Relaxed crystal structures

Ta2MoS6 (Cm), relaxed in r2SCAN+rVV10:
{"group": "Cm", "cell": {"a": 5.684, "b": 9.845, "c": 6.38, "beta": 107.23}, "sites": [["Ta", "4b", 0, 0.1667, 0], ["Mo", "2a", 0.4999, 0, -0.0001], ["S", "2a", 0.0869, 0, 0.7459], ["S", "2a", 0.2554, 0, 0.2533], ["S", "4b", 0.0797, 0.3357, 0.7459], ["S", "4b", 0.2486, 0.3356, 0.2534]]}

TaMoN (P4/nmm), relaxed in r2SCAN+rVV10:
{"group": "P4/nmm", "origin": 2, "cell": {"a": 3.071, "c": 7.794}, "sites": [["Mo", "2c", 0.25, 0.25, 0.097], ["N", "2c", 0.25, 0.25, 0.3771], ["Ta", "2c", 0.25, 0.25, 0.6662]]}

TaMoCN (Pmm2), relaxed in r2SCAN+rVV10:
{"group": "Pmm2", "cell": {"a": 2.841, "b": 2.931, "c": 5.058}, "sites": [["Mo", "1a", 0, 0, 0], ["Ta", "1b", 0, 0.5, 0.5015], ["N", "1c", 0.5, 0, 0.3382], ["C", "1d", 0.5, 0.5, 0.836]]}

Ta4MoCN4 (Amm2), relaxed in r2SCAN+rVV10:
{"group": "Amm2", "cell": {"a": 2.865, "b": 2.933, "c": 25.316}, "sites": [["Mo", "2a", 0, 0, 0], ["Ta", "2a", 0, 0, 0.1995], ["Ta", "2a", 0, 0, 0.4005], ["Ta", "2a", 0, 0, 0.5991], ["Ta", "2a", 0, 0, 0.7997], ["N", "2b", 0.5, 0, 0.0673], ["N", "2b", 0.5, 0, 0.2661], ["C", "2b", 0.5, 0, 0.4674], ["N", "2b", 0.5, 0, 0.6658], ["N", "2b", 0.5, 0, 0.8664]]}

Ta3MoSiP3 (Pmm2), relaxed in r2SCAN+rVV10:
{"group": "Pmm2", "cell": {"a": 3.283, "b": 3.363, "c": 11.202}, "sites": [["Mo", "1a", 0, 0, 0.002], ["Ta", "1b", 0, 0.5, 0.2464], ["Ta", "1d", 0.5, 0.5, 0.4985], ["Ta", "1c", 0.5, 0, 0.7482], ["P", "1a", 0, 0, 0.4145], ["P", "1b", 0, 0.5, 0.6682], ["Si", "1d", 0.5, 0.5, 0.9228], ["P", "1c", 0.5, 0, 0.1629]]}

TiTa2MoP4 (Pmm2), relaxed in r2SCAN+rVV10:
{"group": "Pmm2", "cell": {"a": 3.264, "b": 3.303, "c": 11.239}, "sites": [["Mo", "1a", 0, 0, 0], ["Ti", "1b", 0, 0.5, 0.2406], ["Ta", "1d", 0.5, 0.5, 0.4958], ["Ta", "1c", 0.5, 0, 0.7523], ["P", "1a", 0, 0, 0.4064], ["P", "1b", 0, 0.5, 0.6653], ["P", "1d", 0.5, 0.5, 0.9216], ["P", "1c", 0.5, 0, 0.1653]]}

TiMoP2 (P-6m2), relaxed in r2SCAN+rVV10:
{"group": "P-6m2", "cell": {"a": 3.213, "c": 6.57}, "sites": [["Ti", "1a", 0, 0, 0], ["Mo", "1b", 0, 0, 0.5], ["P", "2h", "1/3", "2/3", 0.2572]]}

Ta3MoCN3 (Pmm2), relaxed in r2SCAN+rVV10:
{"group": "Pmm2", "cell": {"a": 2.884, "b": 2.889, "c": 10.206}, "sites": [["Mo", "1a", 0, 0, 0], ["Ta", "1b", 0, 0.5, 0.2484], ["Ta", "1d", 0.5, 0.5, 0.4991], ["Ta", "1c", 0.5, 0, 0.7501], ["N", "1a", 0, 0, 0.4165], ["N", "1b", 0, 0.5, 0.6658], ["C", "1d", 0.5, 0.5, 0.9182], ["N", "1c", 0.5, 0, 0.1705]]}

Ta3Mo2C2N3 (Amm2), relaxed in r2SCAN+rVV10:
{"group": "Amm2", "cell": {"a": 2.906, "b": 2.864, "c": 25.38}, "sites": [["Ta", "2a", 0, 0, 0], ["Ta", "2b", 0.5, 0, 0.1008], ["Mo", "2a", 0, 0, 0.2014], ["Mo", "2a", 0, 0, 0.8005], ["Ta", "2b", 0.5, 0, 0.8995], ["N", "2a", 0, 0, 0.5667], ["C", "2b", 0.5, 0, 0.6682], ["C", "2b", 0.5, 0, 0.2683], ["N", "2a", 0, 0, 0.3679], ["N", "2b", 0.5, 0, 0.4663]]}

Ta3MoCN3 (Imm2), relaxed in r2SCAN+rVV10:
{"group": "Imm2", "cell": {"a": 2.913, "b": 2.872, "c": 20.313}, "sites": [["Mo", "2a", 0, 0, 0], ["Ta", "2b", 0, 0.5, 0.6236], ["Ta", "2a", 0, 0, 0.249], ["Ta", "2b", 0, 0.5, 0.8749], ["N", "2b", 0, 0.5, 0.0843], ["N", "2a", 0, 0, 0.7072], ["N", "2b", 0, 0.5, 0.3323], ["C", "2a", 0, 0, 0.4587]]}
